Relaxed structures from a DFT study of P substituting for Co at the coincidence interface of Si-terminated CoSi2(111) with Ta-terminated WC-type TaN(0001)

They can include metastable forms and reference structures, such as a clean host or a free molecule. Learned potentials proposed many of the starting structures, and made any amorphous part.

A periodic cell (Co34N36PSi70Ta48), relaxed in r2SCAN with the first 45 atoms held:
189
Lattice="9.3964 3.255 0 -7.5171 6.51 0 -0.1639 0.9145 26.5371" pbc="T T T"
Si 1.687 0.742 0.128
Si -0.131 4.011 0.103
Si 3.576 4.045 0.129
Si 7.318 3.988 0.099
Si -3.946 4.058 0.101
Si -2.024 7.272 0.135
Si 1.707 7.274 0.096
N 1.868 2.199 21.622
N -0.972 2.737 21.575
N 6.531 3.838 21.599
N 3.727 4.382 21.619
N 0.939 4.903 21.608
N -1.88 5.462 21.583
N -4.708 6.033 21.604
N 5.61 6.568 21.572
N -2.832 8.194 21.626
N 2.803 7.103 21.67
N -0.011 7.632 21.677
N 1.852 9.805 21.669
Ta 0.573 3.221 23.025
Ta 5.259 4.99 23.018
Ta -3.072 6.56 23.031
Ta -2.212 3.837 23.082
Ta 8.086 4.396 23.073
Ta 2.438 5.461 23.113
Ta -0.325 5.97 23.085
Ta -5.94 7.055 23.11
Ta 4.397 7.661 23.074
Ta -1.253 8.77 23.114
Ta 3.425 2.756 23.169
Ta 1.547 8.18 23.328
Si 5.187 3.729 25.204
Si 1.699 3.808 25.207
Si 3.328 7.011 25.234
Si -0.369 7.232 25.238
Si -4.138 7.261 25.209
Si 1.672 10.322 25.232
Si -2.219 3.852 25.54
Co -0.35 2.758 25.626
Co -2.204 6.015 25.647
Co 5.301 6.028 25.629
Co -5.937 5.936 25.697
Co 1.456 6.027 25.702
Co -0.284 9.345 25.703
Co 3.421 2.764 26.134
Si -0.167 1.813 1.564
Si -5.799 5.067 1.577
Si -2.028 5.079 1.571
Si 1.71 5.077 1.58
Si 5.475 5.084 1.566
Si -0.151 8.336 1.583
Si 3.602 1.808 1.788
Co -3.909 3.986 2.333
Co -0.162 3.977 2.335
Co 7.357 3.995 2.337
Co 1.722 7.236 2.344
Co 1.683 0.707 2.369
Co 3.603 4.019 2.368
Co -1.999 7.223 2.375
Si -2.036 2.897 3.139
Si 1.712 2.895 3.128
Si 5.496 2.901 3.143
Si -3.911 6.138 3.134
Si 3.611 6.174 3.131
Si 1.696 9.39 3.145
Si -0.133 6.129 3.15
Si -3.897 3.946 4.642
Si -0.149 3.944 4.645
Si 7.377 3.954 4.649
Si 3.626 3.937 4.667
Si -5.79 7.182 4.665
Si -2.008 7.195 4.669
Si 1.737 7.186 4.655
Co 1.734 2.846 5.402
Co -2.027 2.869 5.436
Co 5.518 2.856 5.428
Co -3.893 6.108 5.41
Co -0.137 6.101 5.441
Co 3.632 6.102 5.416
Co 1.724 9.346 5.434
Si -0.146 1.762 6.149
Si 3.622 1.768 6.147
Si -2.018 5.024 6.214
Si 1.75 5.011 6.16
Si 5.511 5.019 6.212
Si -0.135 8.261 6.219
Si 3.626 8.267 6.164
Si -2.024 2.848 7.724
Si 1.724 2.805 7.676
Si 5.552 2.844 7.697
Si 3.663 6.044 7.699
Si -3.888 6.086 7.679
Si -0.111 6.052 7.717
Si 1.758 9.271 7.716
Co -0.177 1.685 8.443
Co 3.651 1.779 8.427
Co 1.777 4.968 8.453
Co 3.682 8.188 8.464
Co -2.024 5.032 8.566
Co 5.533 4.979 8.559
Co -0.128 8.205 8.569
Si -5.756 7.146 9.077
Si -2.041 7.189 9.141
Si -0.119 3.866 9.166
Si 1.801 7.115 9.239
Si -3.855 3.873 9.328
Si 3.653 3.902 9.258
Si 7.383 3.858 9.308
Si -0.127 1.588 10.689
Si 3.616 1.759 10.658
Si 1.832 4.883 10.658
Si 3.683 8.157 10.706
Si -1.943 4.857 10.801
Si 5.55 4.933 10.826
Si 0.025 8.183 10.775
Co -5.691 7.093 11.303
Co -0.073 3.729 11.417
Co 1.836 7.1 11.599
Co 7.294 3.675 11.824
Co -3.742 3.824 11.819
Co 3.618 3.922 11.776
Si 5.353 2.625 12.089
Si -1.852 2.605 12.196
Si 1.77 2.62 12.217
Si 3.734 6.096 12.16
Si 1.925 9.382 12.223
Si 0.378 5.637 12.326
Si -4.1 5.991 12.29
P -1.694 6.778 12.501
Ta 5.325 4.935 14.149
Ta 3.425 2.817 14.318
Ta 0.54 3.364 14.34
Ta 8.133 4.375 14.345
Ta 2.434 5.503 14.32
Ta -5.937 7.127 14.261
Ta 4.378 7.657 14.327
Ta -2.243 3.883 14.379
Ta 1.535 8.163 14.41
Ta -1.258 8.725 14.407
Ta -0.407 6.074 14.547
Ta -3.143 6.602 14.516
N 1.846 2.249 15.778
N -0.989 2.772 15.816
N 6.563 3.868 15.79
N 3.743 4.413 15.754
N -4.738 6.025 15.836
N 5.605 6.57 15.781
N 2.792 7.103 15.834
N 1.868 9.819 15.807
N 0.907 4.945 15.86
N -1.928 5.486 15.939
N -0.02 7.67 15.923
N -2.843 8.23 15.88
Ta 5.297 4.942 17.223
Ta 3.416 2.78 17.259
Ta 0.601 3.31 17.262
Ta -2.224 3.848 17.281
Ta 8.121 4.398 17.26
Ta 2.485 5.482 17.265
Ta -0.336 6.026 17.341
Ta -3.168 6.576 17.322
Ta -5.98 7.116 17.256
Ta 4.352 7.649 17.263
Ta 1.548 8.199 17.304
Ta -1.278 8.751 17.301
N 1.858 2.221 18.715
N -0.965 2.758 18.716
N 6.551 3.858 18.712
N 3.734 4.396 18.709
N 0.927 4.93 18.732
N -1.904 5.474 18.745
N -4.734 6.021 18.725
N 5.606 6.56 18.707
N 2.795 7.107 18.739
N -2.845 8.206 18.741
N 1.858 9.818 18.734
N -0.015 7.657 18.763
Ta 3.422 2.764 20.186
Ta 0.609 3.297 20.162
Ta -2.216 3.842 20.163
Ta 8.117 4.38 20.173
Ta 5.296 4.93 20.15
Ta 2.488 5.475 20.188
Ta -0.323 6.015 20.199
Ta -3.154 6.564 20.178
Ta -5.977 7.101 20.186
Ta 4.358 7.65 20.176
Ta 1.547 8.187 20.24
Ta -1.273 8.729 20.198

A periodic cell (Co34N36PSi70Ta48), relaxed in r2SCAN with the first 45 atoms held:
189
Lattice="9.3964 3.255 0 -7.5171 6.51 0 -0.1639 0.9145 26.5371" pbc="T T T"
Si 1.687 0.742 0.128
Si -0.131 4.011 0.103
Si 3.576 4.045 0.129
Si 7.318 3.988 0.099
Si -3.946 4.058 0.101
Si -2.024 7.272 0.135
Si 1.707 7.274 0.096
N 1.868 2.199 21.622
N -0.972 2.737 21.575
N 6.531 3.838 21.599
N 3.727 4.382 21.619
N 0.939 4.903 21.608
N -1.88 5.462 21.583
N -4.708 6.033 21.604
N 5.61 6.568 21.572
N -2.832 8.194 21.626
N 2.803 7.103 21.67
N -0.011 7.632 21.677
N 1.852 9.805 21.669
Ta 0.573 3.221 23.025
Ta 5.259 4.99 23.018
Ta -3.072 6.56 23.031
Ta -2.212 3.837 23.082
Ta 8.086 4.396 23.073
Ta 2.438 5.461 23.113
Ta -0.325 5.97 23.085
Ta -5.94 7.055 23.11
Ta 4.397 7.661 23.074
Ta -1.253 8.77 23.114
Ta 3.425 2.756 23.169
Ta 1.547 8.18 23.328
Si 5.187 3.729 25.204
Si 1.699 3.808 25.207
Si 3.328 7.011 25.234
Si -0.369 7.232 25.238
Si -4.138 7.261 25.209
Si 1.672 10.322 25.232
Si -2.219 3.852 25.54
Co -0.35 2.758 25.626
Co -2.204 6.015 25.647
Co 5.301 6.028 25.629
Co -5.937 5.936 25.697
Co 1.456 6.027 25.702
Co -0.284 9.345 25.703
Co 3.421 2.764 26.134
Si -0.199 1.85 1.565
Si -5.834 5.105 1.578
Si -2.066 5.117 1.575
Si 1.676 5.115 1.58
Si 5.437 5.128 1.567
Si -0.188 8.374 1.582
Si 3.557 1.864 1.787
Co -3.954 4.034 2.341
Co -0.204 4.021 2.332
Co 7.313 4.041 2.332
Co 1.679 7.28 2.341
Co 1.647 0.753 2.37
Co 3.561 4.074 2.372
Co -2.045 7.27 2.378
Si -2.086 2.951 3.138
Si 1.666 2.951 3.135
Si 5.444 2.959 3.138
Si -3.959 6.194 3.149
Si -0.182 6.179 3.148
Si 3.557 6.229 3.15
Si 1.65 9.443 3.128
Si -0.24 4.039 4.641
Si 7.285 4.055 4.643
Si 1.654 0.785 4.667
Si -3.998 4.044 4.656
Si 3.523 4.05 4.669
Si -2.102 7.303 4.675
Si 1.642 7.288 4.652
Co -2.128 2.969 5.432
Co 1.642 2.962 5.41
Co 5.409 2.976 5.421
Co -3.978 6.217 5.438
Co -0.235 6.2 5.437
Co 3.512 6.21 5.443
Co 1.642 9.465 5.403
Si -0.242 1.872 6.146
Si 3.526 1.885 6.171
Si -2.116 5.132 6.226
Si 1.635 5.122 6.211
Si 5.39 5.14 6.216
Si -0.237 8.384 6.16
Si 3.524 8.388 6.157
Si -2.196 2.987 7.706
Si 1.6 2.956 7.678
Si 5.373 3.008 7.699
Si -0.264 6.236 7.716
Si 3.476 6.196 7.727
Si -3.98 6.25 7.721
Si 1.628 9.454 7.68
Co -0.328 1.867 8.432
Co 3.544 8.371 8.448
Co 3.505 1.945 8.467
Co 1.578 5.099 8.549
Co -0.28 8.407 8.452
Co -2.122 5.139 8.59
Co 5.349 5.158 8.564
Si -0.278 4.001 9.144
Si -5.909 7.316 9.083
Si 1.624 7.321 9.168
Si -4.007 4.062 9.323
Si 3.475 4.081 9.329
Si 7.213 4.053 9.252
Si -2.161 7.352 9.259
Si -0.286 8.482 10.65
Si -0.357 1.849 10.666
Si 3.46 1.94 10.709
Si 3.547 8.433 10.694
Si 1.608 5.225 10.796
Si 5.325 5.174 10.828
Si -2.213 5.262 10.808
Co -5.974 7.379 11.306
Co 1.663 7.411 11.42
Co -2.219 7.382 11.623
Co 7.142 3.991 11.761
Co -3.874 4.054 11.835
Co 3.39 4.18 11.823
Si -1.995 2.876 12.108
Si 5.195 3.015 12.161
Si -4.259 6.321 12.218
Si 3.513 6.407 12.194
Si 1.684 9.566 12.217
Si 1.665 2.82 12.269
Si -0.2 6.911 12.373
P -0.229 4.526 12.466
Ta 5.329 4.952 14.152
Ta 3.45 2.777 14.322
Ta 8.119 4.367 14.318
Ta -5.962 7.127 14.259
Ta 4.41 7.67 14.348
Ta 1.564 8.116 14.345
Ta -1.228 8.676 14.331
Ta -2.183 3.874 14.408
Ta 2.508 5.442 14.369
Ta -3.085 6.567 14.42
Ta 0.6 3.296 14.494
Ta -0.311 5.926 14.55
N 1.891 2.205 15.828
N 6.564 3.843 15.758
N 3.763 4.379 15.778
N -4.7 6.027 15.809
N 5.625 6.559 15.789
N 2.83 7.073 15.819
N -2.808 8.188 15.836
N 1.871 9.79 15.782
N -0.964 2.737 15.87
N 0.954 4.902 15.934
N -1.889 5.463 15.924
N 0.008 7.628 15.868
Ta 5.319 4.921 17.223
Ta 3.447 2.751 17.263
Ta 0.622 3.281 17.315
Ta -2.208 3.829 17.291
Ta 8.133 4.37 17.257
Ta 2.511 5.465 17.288
Ta -0.315 6.009 17.343
Ta -3.143 6.556 17.291
Ta -5.96 7.088 17.255
Ta 4.375 7.637 17.261
Ta 1.565 8.177 17.28
Ta -1.256 8.724 17.268
N 1.879 2.199 18.727
N -0.957 2.738 18.729
N 6.563 3.837 18.706
N 3.753 4.378 18.715
N 0.942 4.92 18.748
N -1.892 5.464 18.742
N -4.715 6.01 18.719
N 5.619 6.548 18.708
N 2.808 7.097 18.738
N -2.827 8.187 18.728
N 1.868 9.799 18.728
N -0.001 7.646 18.75
Ta 5.305 4.922 20.15
Ta 3.433 2.754 20.187
Ta 0.617 3.288 20.174
Ta -2.21 3.836 20.165
Ta 8.123 4.369 20.173
Ta 2.497 5.469 20.194
Ta -0.317 6.01 20.199
Ta -3.146 6.557 20.171
Ta -5.969 7.091 20.185
Ta 4.365 7.644 20.174
Ta 1.553 8.18 20.234
Ta -1.266 8.721 20.189

A periodic cell (Co34N36PSi70Ta48), relaxed in r2SCAN with the first 45 atoms held:
189
Lattice="9.3964 3.255 0 -7.5171 6.51 0 -0.1639 0.9145 26.5371" pbc="T T T"
Si 1.687 0.742 0.128
Si -0.131 4.011 0.103
Si 3.576 4.045 0.129
Si 7.318 3.988 0.099
Si -3.946 4.058 0.101
Si -2.024 7.272 0.135
Si 1.707 7.274 0.096
N 1.868 2.199 21.622
N -0.972 2.737 21.575
N 6.531 3.838 21.599
N 3.727 4.382 21.619
N 0.939 4.903 21.608
N -1.88 5.462 21.583
N -4.708 6.033 21.604
N 5.61 6.568 21.572
N -2.832 8.194 21.626
N 2.803 7.103 21.67
N -0.011 7.632 21.677
N 1.852 9.805 21.669
Ta 0.573 3.221 23.025
Ta 5.259 4.99 23.018
Ta -3.072 6.56 23.031
Ta -2.212 3.837 23.082
Ta 8.086 4.396 23.073
Ta 2.438 5.461 23.113
Ta -0.325 5.97 23.085
Ta -5.94 7.055 23.11
Ta 4.397 7.661 23.074
Ta -1.253 8.77 23.114
Ta 3.425 2.756 23.169
Ta 1.547 8.18 23.328
Si 5.187 3.729 25.204
Si 1.699 3.808 25.207
Si 3.328 7.011 25.234
Si -0.369 7.232 25.238
Si -4.138 7.261 25.209
Si 1.672 10.322 25.232
Si -2.219 3.852 25.54
Co -0.35 2.758 25.626
Co -2.204 6.015 25.647
Co 5.301 6.028 25.629
Co -5.937 5.936 25.697
Co 1.456 6.027 25.702
Co -0.284 9.345 25.703
Co 3.421 2.764 26.134
Si -0.163 1.925 1.57
Si -5.797 5.18 1.581
Si -2.026 5.191 1.578
Si 1.712 5.195 1.579
Si 5.472 5.207 1.567
Si -0.157 8.453 1.582
Si 3.61 1.968 1.788
Co -3.908 4.133 2.336
Co -0.157 4.112 2.338
Co 7.352 4.134 2.333
Co 1.718 7.377 2.339
Co 1.697 0.849 2.366
Co 3.602 4.172 2.377
Co -2.003 7.362 2.381
Si -2.037 3.061 3.138
Si 1.718 3.06 3.138
Si 5.493 3.069 3.147
Si -0.133 6.29 3.142
Si 3.609 6.344 3.14
Si 1.694 9.556 3.126
Si -3.908 6.309 3.153
Si -0.14 4.229 4.649
Si -3.899 4.253 4.646
Si 7.368 4.255 4.644
Si 1.724 7.489 4.649
Si 1.742 0.984 4.668
Si 3.616 4.26 4.673
Si -2.018 7.507 4.681
Co -2.026 3.188 5.43
Co 1.748 3.163 5.421
Co 5.495 3.192 5.433
Co -3.889 6.44 5.448
Co -0.147 6.405 5.433
Co 3.617 6.445 5.416
Co 1.727 9.682 5.402
Si -0.143 2.103 6.15
Si 3.63 2.121 6.22
Si -5.784 5.369 6.154
Si -2.019 5.364 6.234
Si 1.746 5.351 6.167
Si 5.496 5.377 6.192
Si -0.144 8.602 6.157
Si -2.004 3.296 7.711
Si 1.788 3.284 7.699
Si 5.496 3.315 7.715
Si -0.139 6.5 7.721
Si -3.848 6.589 7.72
Si 3.62 6.569 7.683
Si 1.724 9.81 7.684
Co -0.117 2.25 8.449
Co -5.75 5.539 8.447
Co -0.17 8.697 8.448
Co 1.786 5.442 8.466
Co 5.489 5.515 8.514
Co 3.663 2.245 8.563
Co -2.032 5.467 8.611
Si -3.931 4.414 9.14
Si 7.389 4.387 9.141
Si 1.755 7.653 9.091
Si 1.761 1.202 9.236
Si -0.091 4.42 9.28
Si 3.657 4.42 9.319
Si -2.007 7.655 9.332
Si -0.051 2.299 10.652
Si 1.81 5.586 10.71
Si -5.743 5.672 10.67
Si -0.132 8.786 10.694
Si 3.692 2.343 10.822
Si -1.882 5.574 10.829
Si 5.563 5.564 10.779
Co 1.858 7.801 11.313
Co 7.438 4.437 11.39
Co 1.749 1.381 11.698
Co -0.035 4.56 11.678
Co 3.766 4.553 11.81
Co -2.065 7.648 11.865
Si 1.867 3.547 12.146
Si -4.056 6.622 12.125
Si 5.636 3.365 12.196
Si 3.544 6.731 12.223
Si 0.103 6.866 12.21
Si 1.772 9.866 12.21
Si -1.482 3.033 12.386
P -3.52 4.304 12.42
Ta 3.443 2.651 14.181
Ta 0.545 3.206 14.33
Ta 8.077 4.311 14.331
Ta 5.274 4.836 14.343
Ta 2.491 5.362 14.297
Ta -5.967 7.025 14.313
Ta 1.571 8.071 14.277
Ta -0.364 5.881 14.43
Ta -3.116 6.446 14.434
Ta -1.254 8.591 14.369
Ta -2.281 3.791 14.537
Ta 4.378 7.572 14.468
N 1.868 2.15 15.762
N 6.526 3.768 15.809
N 3.728 4.307 15.768
N 0.915 4.839 15.834
N 2.787 7.013 15.82
N -0.004 7.556 15.828
N -2.829 8.114 15.809
N 1.849 9.741 15.782
N -0.973 2.676 15.859
N -1.908 5.404 15.931
N -4.726 5.965 15.867
N 5.586 6.483 15.917
Ta 3.419 2.701 17.232
Ta 0.607 3.237 17.261
Ta -2.219 3.783 17.33
Ta 8.118 4.321 17.264
Ta 5.292 4.863 17.273
Ta 2.477 5.408 17.258
Ta -0.328 5.959 17.298
Ta -3.16 6.512 17.301
Ta -5.98 7.048 17.258
Ta 4.347 7.589 17.308
Ta 1.542 8.129 17.267
Ta -1.274 8.67 17.271
N 1.863 2.174 18.711
N -0.957 2.705 18.726
N 6.552 3.798 18.72
N 3.727 4.339 18.713
N 0.925 4.885 18.723
N -1.895 5.437 18.743
N -4.73 5.983 18.732
N 5.603 6.514 18.737
N 2.783 7.06 18.737
N -0.014 7.606 18.739
N -2.844 8.156 18.721
N 1.854 9.764 18.728
Ta 3.423 2.736 20.18
Ta 0.611 3.272 20.162
Ta -2.213 3.819 20.173
Ta 8.118 4.352 20.176
Ta 5.295 4.901 20.162
Ta 2.486 5.449 20.185
Ta -0.322 5.991 20.189
Ta -3.152 6.541 20.173
Ta -5.977 7.077 20.185
Ta 4.354 7.627 20.186
Ta 1.544 8.162 20.23
Ta -1.272 8.701 20.189

A periodic cell (Co34N36PSi70Ta48), relaxed in r2SCAN with the first 45 atoms held:
189
Lattice="9.3964 3.255 0 -7.5171 6.51 0 -0.1639 0.9145 26.5371" pbc="T T T"
Si 1.687 0.742 0.128
Si -0.131 4.011 0.103
Si 3.576 4.045 0.129
Si 7.318 3.988 0.099
Si -3.946 4.058 0.101
Si -2.024 7.272 0.135
Si 1.707 7.274 0.096
N 1.868 2.199 21.622
N -0.972 2.737 21.575
N 6.531 3.838 21.599
N 3.727 4.382 21.619
N 0.939 4.903 21.608
N -1.88 5.462 21.583
N -4.708 6.033 21.604
N 5.61 6.568 21.572
N -2.832 8.194 21.626
N 2.803 7.103 21.67
N -0.011 7.632 21.677
N 1.852 9.805 21.669
Ta 0.573 3.221 23.025
Ta 5.259 4.99 23.018
Ta -3.072 6.56 23.031
Ta -2.212 3.837 23.082
Ta 8.086 4.396 23.073
Ta 2.438 5.461 23.113
Ta -0.325 5.97 23.085
Ta -5.94 7.055 23.11
Ta 4.397 7.661 23.074
Ta -1.253 8.77 23.114
Ta 3.425 2.756 23.169
Ta 1.547 8.18 23.328
Si 5.187 3.729 25.204
Si 1.699 3.808 25.207
Si 3.328 7.011 25.234
Si -0.369 7.232 25.238
Si -4.138 7.261 25.209
Si 1.672 10.322 25.232
Si -2.219 3.852 25.54
Co -0.35 2.758 25.626
Co -2.204 6.015 25.647
Co 5.301 6.028 25.629
Co -5.937 5.936 25.697
Co 1.456 6.027 25.702
Co -0.284 9.345 25.703
Co 3.421 2.764 26.134
Si -0.141 1.787 1.566
Si -2.002 5.053 1.568
Si 1.74 5.05 1.58
Si 5.502 5.057 1.565
Si -0.124 8.306 1.582
Si 3.619 8.298 1.576
Si 3.641 1.767 1.788
Co -3.885 3.959 2.327
Co -0.128 3.95 2.332
Co 7.389 3.958 2.33
Co 1.755 7.201 2.35
Co 3.642 3.982 2.367
Co -5.801 7.187 2.367
Co -1.961 7.186 2.387
Si -2.004 2.863 3.108
Si 1.755 2.863 3.118
Si -3.875 6.101 3.137
Si 3.649 6.134 3.138
Si 1.734 9.351 3.145
Si 5.539 2.859 3.153
Si -0.093 6.093 3.163
Si -3.843 3.884 4.631
Si -0.077 3.892 4.636
Si 7.441 3.875 4.633
Si 3.712 3.871 4.668
Si -5.721 7.112 4.658
Si -1.941 7.119 4.683
Si 1.811 7.117 4.662
Co -1.972 2.798 5.381
Co 1.827 2.786 5.387
Co 5.603 2.777 5.445
Co -3.834 6.034 5.42
Co 3.711 6.026 5.432
Co 1.798 9.27 5.438
Co -0.059 6.037 5.465
Si -0.075 1.716 6.033
Si 3.711 1.691 6.15
Si -1.944 4.943 6.186
Si 1.83 4.94 6.175
Si 5.593 4.934 6.212
Si 3.701 8.181 6.19
Si -0.055 8.177 6.263
Si -1.911 2.722 7.659
Si 1.914 2.731 7.662
Si 5.65 2.701 7.723
Si -3.786 5.931 7.698
Si 3.777 5.926 7.719
Si 1.861 9.132 7.711
Si -0.032 5.976 7.756
Co 0.009 1.602 8.256
Co -3.707 8.108 8.446
Co -1.929 4.865 8.508
Co 1.889 4.888 8.471
Co 3.756 8.05 8.521
Co 5.669 4.847 8.568
Co -0.012 8.123 8.67
Si -5.659 7.035 9.027
Si -0.002 3.74 9.091
Si 7.581 3.81 9.122
Si 3.762 3.76 9.24
Si -3.751 3.743 9.329
Si 1.878 6.996 9.335
Si -1.886 6.979 9.362
Si -0.016 1.473 10.498
Si -3.859 8.015 10.611
Si 1.907 4.778 10.714
Si -1.869 4.743 10.769
Si 5.651 4.75 10.831
Si 3.778 7.955 10.773
Si 0.001 7.893 10.899
Co 0.044 3.533 11.309
Co -5.695 6.93 11.262
Co 3.713 3.71 11.598
Co -3.667 3.603 11.812
Co 1.897 6.982 11.828
Co -1.773 6.737 11.908
Si -1.704 2.546 12.193
Si 1.845 2.473 12.214
P 7.141 3.39 12.237
Si 0.173 5.505 12.205
Si -3.934 5.849 12.201
Si 3.795 5.865 12.178
Si 2.028 9.241 12.22
Si 4.886 2.15 12.496
Ta 0.492 3.365 14.278
Ta -2.288 3.914 14.333
Ta 5.239 4.971 14.276
Ta 2.392 5.498 14.334
Ta -5.967 7.133 14.261
Ta 4.339 7.671 14.267
Ta 3.362 2.838 14.411
Ta 8.091 4.388 14.379
Ta -3.139 6.67 14.434
Ta 1.502 8.178 14.448
Ta -0.407 6.122 14.487
Ta -1.231 8.777 14.463
N 1.811 2.25 15.796
N -1.013 2.795 15.798
N 3.718 4.452 15.819
N 0.872 4.954 15.839
N -4.744 6.041 15.792
N 5.577 6.59 15.774
N 2.766 7.113 15.827
N 1.854 9.834 15.828
N 6.537 3.894 15.865
N -1.94 5.512 15.889
N -0.033 7.689 15.938
N -2.867 8.251 15.881
Ta 4.34 7.668 17.248
Ta 3.397 2.792 17.283
Ta 0.58 3.323 17.253
Ta -2.24 3.869 17.261
Ta 8.106 4.415 17.276
Ta 5.28 4.962 17.255
Ta 2.463 5.496 17.273
Ta -0.356 6.035 17.317
Ta -3.181 6.586 17.293
Ta -5.993 7.125 17.253
Ta 1.535 8.212 17.316
Ta -1.294 8.762 17.323
N 1.842 2.228 18.719
N -0.977 2.774 18.713
N 6.541 3.868 18.728
N 3.719 4.408 18.724
N 0.909 4.94 18.727
N -1.915 5.483 18.733
N -4.74 6.03 18.716
N 5.596 6.578 18.707
N 2.787 7.117 18.739
N -2.859 8.208 18.743
N 1.849 9.828 18.741
N -0.026 7.661 18.765
Ta 3.415 2.767 20.192
Ta 0.601 3.303 20.16
Ta -2.222 3.849 20.158
Ta 8.112 4.386 20.177
Ta 5.29 4.938 20.158
Ta 2.48 5.481 20.19
Ta -0.33 6.019 20.194
Ta -3.16 6.567 20.171
Ta -5.981 7.105 20.185
Ta 4.353 7.657 20.173
Ta 1.542 8.191 20.242
Ta -1.279 8.732 20.202

A periodic cell (Co34N36PSi70Ta48), relaxed in r2SCAN with the first 45 atoms held:
189
Lattice="9.3964 3.255 0 -7.5171 6.51 0 -0.1639 0.9145 26.5371" pbc="T T T"
Si 1.687 0.742 0.128
Si -0.131 4.011 0.103
Si 3.576 4.045 0.129
Si 7.318 3.988 0.099
Si -3.946 4.058 0.101
Si -2.024 7.272 0.135
Si 1.707 7.274 0.096
N 1.868 2.199 21.622
N -0.972 2.737 21.575
N 6.531 3.838 21.599
N 3.727 4.382 21.619
N 0.939 4.903 21.608
N -1.88 5.462 21.583
N -4.708 6.033 21.604
N 5.61 6.568 21.572
N -2.832 8.194 21.626
N 2.803 7.103 21.67
N -0.011 7.632 21.677
N 1.852 9.805 21.669
Ta 0.573 3.221 23.025
Ta 5.259 4.99 23.018
Ta -3.072 6.56 23.031
Ta -2.212 3.837 23.082
Ta 8.086 4.396 23.073
Ta 2.438 5.461 23.113
Ta -0.325 5.97 23.085
Ta -5.94 7.055 23.11
Ta 4.397 7.661 23.074
Ta -1.253 8.77 23.114
Ta 3.425 2.756 23.169
Ta 1.547 8.18 23.328
Si 5.187 3.729 25.204
Si 1.699 3.808 25.207
Si 3.328 7.011 25.234
Si -0.369 7.232 25.238
Si -4.138 7.261 25.209
Si 1.672 10.322 25.232
Si -2.219 3.852 25.54
Co -0.35 2.758 25.626
Co -2.204 6.015 25.647
Co 5.301 6.028 25.629
Co -5.937 5.936 25.697
Co 1.456 6.027 25.702
Co -0.284 9.345 25.703
Co 3.421 2.764 26.134
Si -0.207 1.86 1.566
Si -5.841 5.116 1.582
Si -2.072 5.124 1.574
Si 1.671 5.126 1.582
Si 5.429 5.134 1.566
Si -0.196 8.384 1.584
Si 3.544 1.876 1.787
Co -3.96 4.043 2.338
Co -0.209 4.033 2.339
Co 7.304 4.05 2.333
Co 1.67 7.294 2.343
Co 1.635 0.767 2.374
Co 3.552 4.082 2.375
Co -2.056 7.278 2.375
Si -2.093 2.961 3.131
Si 1.656 2.964 3.149
Si 5.434 2.966 3.135
Si -3.97 6.205 3.141
Si -0.191 6.195 3.143
Si 3.548 6.242 3.143
Si 1.639 9.457 3.138
Si 7.266 4.075 4.645
Si 1.622 0.822 4.674
Si -4.016 4.065 4.651
Si -0.259 4.065 4.651
Si 3.507 4.069 4.671
Si -2.126 7.32 4.674
Si 1.624 7.32 4.659
Co -2.143 2.988 5.424
Co 1.618 3.001 5.438
Co 5.391 2.99 5.415
Co -4.015 6.241 5.422
Co -0.254 6.23 5.434
Co 3.496 6.234 5.429
Co 1.615 9.501 5.42
Si -0.266 1.913 6.178
Si 3.501 1.908 6.16
Si -2.146 5.156 6.197
Si 1.614 5.163 6.225
Si 5.378 5.157 6.197
Si -0.262 8.41 6.179
Si 3.498 8.412 6.153
Si -2.2 3.022 7.708
Si 1.555 3.039 7.718
Si 5.35 3.02 7.693
Si 3.48 6.218 7.702
Si -4.038 6.277 7.702
Si -0.317 6.25 7.714
Si 1.583 9.541 7.693
Co 3.455 1.979 8.447
Co -0.343 1.954 8.499
Co -2.175 5.18 8.528
Co 5.337 5.169 8.533
Co -0.305 8.43 8.489
Co 3.483 8.386 8.451
Co 1.568 5.202 8.591
Si -5.937 7.352 9.083
Si 1.584 7.386 9.073
Si -2.232 7.358 9.223
Si -4.021 4.072 9.265
Si -0.335 4.105 9.311
Si 3.457 4.109 9.297
Si 7.208 4.097 9.267
Si 3.604 8.471 10.638
Si -0.332 1.964 10.737
Si 3.387 1.972 10.7
Si -0.48 8.515 10.684
Si 1.517 5.063 10.804
Si -2.216 5.205 10.796
Si 5.31 5.176 10.792
Co -5.985 7.319 11.303
Co -2.292 7.432 11.57
P 1.54 7.499 11.584
Co 7.15 3.988 11.721
Co -4.027 4.072 11.698
Co -0.313 4.187 11.832
Co 3.36 4.218 11.787
Si -2.134 2.845 12.184
Si 5.161 3.053 12.159
Si -4.25 6.304 12.224
Si -0.479 6.417 12.164
Si 1.606 2.827 12.253
Si 3.495 6.361 12.288
Si 1.667 9.726 12.284
Ta 5.344 4.924 14.187
Ta 3.454 2.752 14.307
Ta -5.963 7.113 14.251
Ta 1.591 8.086 14.331
Ta -1.202 8.67 14.303
Ta -2.188 3.898 14.409
Ta 8.1 4.373 14.355
Ta 2.499 5.39 14.412
Ta -3.062 6.568 14.409
Ta 4.422 7.673 14.351
Ta 0.566 3.309 14.459
Ta -0.282 5.925 14.518
N 1.883 2.201 15.806
N 6.561 3.824 15.778
N 3.773 4.357 15.794
N -4.69 6.024 15.808
N 5.626 6.547 15.804
N 2.832 7.067 15.822
N -2.795 8.184 15.825
N 1.875 9.786 15.782
N -0.969 2.737 15.869
N 0.96 4.891 15.93
N -1.877 5.471 15.915
N 0.022 7.622 15.86
Ta 5.32 4.914 17.233
Ta -5.956 7.084 17.248
Ta 3.449 2.742 17.257
Ta 0.624 3.274 17.303
Ta -2.204 3.828 17.289
Ta 8.136 4.366 17.263
Ta 2.514 5.457 17.294
Ta -0.309 6.004 17.329
Ta -3.138 6.552 17.286
Ta 4.379 7.632 17.262
Ta 1.569 8.174 17.279
Ta -1.25 8.717 17.265
N 1.88 2.196 18.722
N -0.954 2.736 18.727
N 6.565 3.832 18.708
N 3.755 4.371 18.716
N 0.942 4.916 18.745
N -1.887 5.463 18.738
N -4.712 6.008 18.716
N 5.622 6.545 18.71
N 2.81 7.094 18.738
N 0.001 7.641 18.747
N -2.823 8.184 18.725
N 1.871 9.796 18.728
Ta 3.434 2.751 20.186
Ta 0.618 3.286 20.171
Ta -2.208 3.835 20.164
Ta 8.124 4.367 20.174
Ta 5.307 4.92 20.152
Ta 2.497 5.467 20.194
Ta -0.316 6.008 20.196
Ta -3.144 6.556 20.169
Ta -5.967 7.09 20.183
Ta 4.367 7.643 20.174
Ta 1.554 8.178 20.233
Ta -1.264 8.718 20.188
